Relaxed structures: I41/a HfGeO4(112) on I41/amd LuVO4(100)

1 cell of HfGeO4(112) on 1 of LuVO4(100), with [11-1] along [001]; the film is strained by +1.4% and −0.9% in the plane and −0.1% along its normal. The learned potential PET-MAD placed the film on the substrate, for up to three pairs of terminations. DFT then relaxed up to 6 Å on each side of the interface, with the rest of the substrate held and the rest of the film rigid, and the same atoms of each slab alone.

The interface (14 Ge, 14 Hf, 12 Lu, 104 O and 12 V atoms), relaxed in r2SCAN+rVV10:
156
Lattice="6.1948 0 0 0 6.9453 0 0 0 53.76" pbc="T T F"
O 5.841 0.002 6.784
O 5.006 3.467 6.785
O 3.526 1.289 7.917
O 1.124 2.176 7.913
O 1.127 4.762 7.912
O 3.53 5.65 7.913
V 6.175 3.471 7.96
V 4.675 6.943 7.962
Lu 3.127 3.471 8.12
Lu 1.526 6.943 8.12
O 5.135 3.471 9.346
O 5.713 6.94 9.348
O 2.656 3.472 10.241
O 1.995 6.941 10.243
Lu 6.176 0.002 11.523
Lu 4.672 3.473 11.52
V 3.088 -0.001 11.554
O 4.177 1.303 11.552
O 0.476 2.168 11.551
V 1.562 3.473 11.552
O 0.471 4.775 11.552
O 4.173 5.638 11.557
O 2.002 0 12.861
O 2.644 3.473 12.861
O 5.741 0 13.714
O 5.1 3.473 13.714
Lu 1.549 0 15.024
V 4.646 0 15.024
O 3.551 1.31 15.024
O 1.095 2.163 15.024
V 0 3.473 15.024
Lu 3.097 3.473 15.024
O 1.095 4.782 15.024
O 3.551 5.636 15.024
O 5.741 0 16.333
O 5.1 3.473 16.333
O 2.002 0 17.186
O 2.644 3.473 17.186
Lu 0 0 18.496
V 3.097 0 18.496
O 4.192 1.31 18.496
O 0.454 2.163 18.496
V 1.549 3.473 18.496
Lu 4.646 3.473 18.496
O 0.454 4.782 18.496
O 4.192 5.636 18.496
O 2.002 0 19.806
O 2.644 3.473 19.806
O 5.741 0 20.659
O 5.1 3.473 20.659
O 3.552 5.641 21.946
O 3.557 1.306 21.977
O 1.096 2.167 22.005
Lu 3.099 3.474 21.974
V 6.189 3.472 21.96
O 1.1 4.77 21.98
Lu 1.551 6.94 21.962
V 4.655 6.942 21.982
O 5.052 3.497 23.223
O 5.723 6.918 23.308
O 2.103 6.896 24.094
O 2.729 3.544 24.209
O 0.376 2.234 25.129
O 0.314 4.827 25.127
V 1.393 3.546 25.288
V 3.147 0.091 25.413
O 4.28 1.361 25.416
Lu 4.62 3.538 25.401
Lu 0.02 0.059 25.588
O 4.132 5.678 25.752
O 1.993 0.409 26.598
O 2.018 3.524 26.873
O 0.152 6.019 27.518
O 4.532 3.514 27.675
O 0.261 1.701 27.937
O 3.962 0.464 28.351
Ge 4.868 1.998 28.592
Ge 1.747 3.726 28.637
Hf 1.657 0.273 28.67
O 2.653 5.249 28.74
Hf 4.853 5.475 28.693
O 2.357 2.232 29.342
O 0.247 4.138 29.452
O 6.156 6.865 29.858
O 4.743 2.377 30.339
O 2.466 0.053 30.753
O 4.523 5.126 30.76
O 2.107 3.946 31.314
Hf 3.015 2.01 31.502
Hf 6.093 3.738 31.512
Ge 2.972 5.48 31.523
Ge 6.12 0.269 31.57
O 0.806 1.804 31.696
O 4.563 0.625 32.312
O 0.449 5.678 32.285
O 4.34 3.39 32.651
O 2.903 5.807 33.259
O 2.681 1.663 33.598
O 0.6 3.52 33.631
O 0.241 0.48 34.187
Hf 4.24 0.267 34.382
Ge 1.127 2.004 34.383
Ge 4.248 3.736 34.383
Hf 1.136 5.472 34.386
O 5.137 5.256 34.58
O 4.777 2.22 35.134
O 2.694 4.072 35.168
O 2.473 6.875 35.507
O 1.041 2.335 36.122
O 4.933 0.047 36.494
O 0.819 5.135 36.461
O 4.574 3.953 37.05
Ge 2.385 0.263 37.246
Hf 5.469 2 37.249
Hf 2.378 3.739 37.245
Ge 5.46 5.476 37.246
O 3.274 1.783 37.443
O 0.832 0.6 38.032
O 2.915 5.692 37.997
O 0.611 3.403 38.371
O 5.373 5.807 38.985
O 5.151 1.663 39.325
O 3.07 3.52 39.357
O 2.711 0.48 39.913
Hf 0.515 0.267 40.108
Ge 3.598 2.004 40.109
Ge 0.523 3.736 40.11
Hf 3.607 5.472 40.113
O 1.412 5.256 40.307
O 1.053 2.22 40.861
O 5.164 4.072 40.895
O 4.943 6.875 41.234
O 3.517 2.337 41.844
O 1.214 0.054 42.216
O 3.283 5.121 42.181
O 0.808 3.942 42.77
Ge 1.718 5.452 42.928
Ge 4.855 0.295 42.968
Hf 1.761 2.003 42.956
Hf 4.794 3.756 43.002
O 5.727 1.82 43.177
O 3.331 0.607 43.783
O 5.373 5.755 43.797
O 3.023 3.405 44.145
O 1.688 5.718 44.656
O 1.394 1.48 44.933
O 5.385 3.569 45.078
Ge 0.007 2.169 45.729
Hf 6.183 5.57 45.827
Hf 2.914 0.264 45.884
O 5.279 0.625 45.947
Ge 2.923 3.685 45.943
O 3.838 5.235 46.298
O 1.131 3.684 46.478
O 3.361 2.151 46.65
O 1.348 6.539 46.933

The strained slab of I41/a HfGeO4(112) alone (14 Ge, 14 Hf and 56 O atoms), relaxed in r2SCAN+rVV10:
84
Lattice="6.1948 0 0 0 6.9453 0 0 0 33.6" pbc="T T F"
O 0.29 6.075 7.094
O 0.313 1.819 7.502
O 4.312 3.61 7.537
O 3.921 0.525 7.789
Hf 1.554 0.315 8.125
Ge 4.874 2.043 8.078
Hf 4.944 5.519 8.149
O 2.64 5.347 8.201
Ge 1.932 3.873 8.741
O 2.338 2.208 8.988
O 0.247 4.181 9.085
O 6.168 6.909 9.414
O 4.767 2.321 9.923
O 2.453 0.063 10.318
O 4.541 5.153 10.295
O 2.169 4.016 10.697
Hf 3.053 1.95 11.047
Ge 6.154 0.279 11.124
Hf 6.025 3.732 11.077
Ge 3.047 5.551 11.093
O 0.813 1.826 11.3
O 4.572 0.588 11.878
O 0.451 5.671 11.851
O 4.29 3.413 12.214
O 2.904 5.805 12.825
O 2.681 1.66 13.164
O 0.601 3.517 13.197
O 0.242 0.478 13.753
Hf 4.241 0.264 13.948
Ge 1.128 2.001 13.949
Ge 4.248 3.733 13.95
Hf 1.137 5.47 13.953
O 5.137 5.253 14.146
O 4.778 2.217 14.7
O 2.695 4.07 14.735
O 2.474 6.873 15.074
O 1.042 2.332 15.688
O 0.819 5.133 16.028
O 4.933 0.045 16.061
O 4.574 3.95 16.616
Ge 2.386 0.261 16.813
Hf 5.469 1.997 16.816
Hf 2.378 3.737 16.811
Ge 5.461 5.474 16.812
O 3.275 1.781 17.01
O 0.832 0.597 17.598
O 2.916 5.69 17.564
O 0.612 3.4 17.937
O 5.374 5.805 18.552
O 5.152 1.66 18.891
O 3.071 3.517 18.924
O 2.712 0.478 19.48
Hf 0.516 0.264 19.675
Ge 3.599 2.001 19.676
Ge 0.524 3.733 19.676
Hf 3.607 5.47 19.679
O 1.413 5.253 19.873
O 1.053 2.217 20.427
O 5.165 4.07 20.461
O 4.944 6.873 20.8
O 3.517 2.334 21.411
O 3.284 5.118 21.748
O 1.215 0.052 21.782
O 0.809 3.94 22.336
Ge 4.856 0.292 22.535
Hf 1.762 2.001 22.523
Ge 1.718 5.449 22.494
Hf 4.795 3.753 22.568
O 5.728 1.817 22.743
O 3.332 0.604 23.35
O 5.374 5.753 23.364
O 3.024 3.402 23.711
O 1.689 5.715 24.222
O 1.395 1.477 24.5
O 5.386 3.566 24.645
Ge 0.007 2.166 25.296
Hf 6.184 5.568 25.393
Hf 2.915 0.262 25.45
O 5.28 0.623 25.514
Ge 2.924 3.682 25.51
O 3.839 5.232 25.865
O 1.131 3.681 26.045
O 3.361 2.149 26.216
O 1.349 6.537 26.499
